Au2Rh2Ge2Se7S (Cm)

Au2Rh2Ge2Se7S was built from AgRhGeS4 (Imma; itself a constructed crystal) by replacing Ag by Au, then replacing 87.5% of the S by Se in an ordered pattern.

How was it computed?
VASP relaxed the cell in HSE06, with PBE PAW potentials (S, Ge_d, Se, Rh_pv, Au), a 500 eV cutoff, Gaussian smearing of 0.02 eV, 25% exact exchange screened at 0.2 1/Å, and energies, forces and stresses corrected to twice the k-points along each axis by r2SCAN's change. A copy was also relaxed with r2SCAN (VASP).

Computing times, on virtual CPUs of a shared AMD EPYC server
Method | k-points | One run
HSE06 (VASP) | 2×2×2 | 11 min on 16 CPUs
r2SCAN (VASP) | 5×5×5 | 4 min on 12 CPUs
G0W0@r2SCAN (VASP) | 3×3×3 | 61 min on 16 CPUs
evGW0@r2SCAN (VASP) | 2×2×2 | 40 min on 16 CPUs
One run is the wall time to compute the 14-atom cell from scratch, at fixed geometry with those k-points, plus any analysis of its bands, orbitals and charges, which differs between methods. Semilocal runs correct the energies, forces and stresses of HSE06 (VASP) for a coarse k-mesh, and a single run's time leaves them out.

The formation energy's elemental references include the S8 molecule. The HSE06 k-mesh is coarse, which can put its gap about 0.05 eV off.

Where are the atoms?
data_Au2Rh2Ge2Se7S
_symmetry_space_group_name_H-M 'Cm'
_symmetry_Int_Tables_number 8
_cell_length_a 12.761
_cell_length_b 7.527
_cell_length_c 7.516
_cell_angle_alpha 90
_cell_angle_beta 125.43
_cell_angle_gamma 90
loop_
_atom_site_label
_atom_site_fract_x
_atom_site_fract_y
_atom_site_fract_z
Se1 0.0109 0.2697 0.7588
Se2 0.4876 0.2337 0.2354
Se3 0.7389 0 0.7701
Se4 0.2579 0 0.225
Se5 0.7362 0 0.1938
S1 0.2655 0 0.8119
Ge1 0.4983 0 0.4938
Ge2 0.4949 0 0.995
Rh1 0.2491 0.248 0.9962
Au1 0.149 0 0.4265
Au2 0.864 0 0.6031

What is known of its stability?
At 0 K, the machine-learned potential MACE-MPA-0 finds no imaginary vibration at the zone centre. Its HSE06 energy of mixing from AuRhGeS4 and AuRhGeSe4 in the Imma structure is +6 meV/atom.

What does the calculation predict?
Property | HSE06 | r2SCAN
Band gap (eV) | 0.71 | 0.29
Formation energy (eV/atom) | −0.389 | −0.337
Volume per atom (Å³) | 21.01 | 21.25

In HSE06 the valence edge is mainly Se p and Au d. The self-consistent evGW0@r2SCAN in the program VASP gives a band gap of 0.69 eV.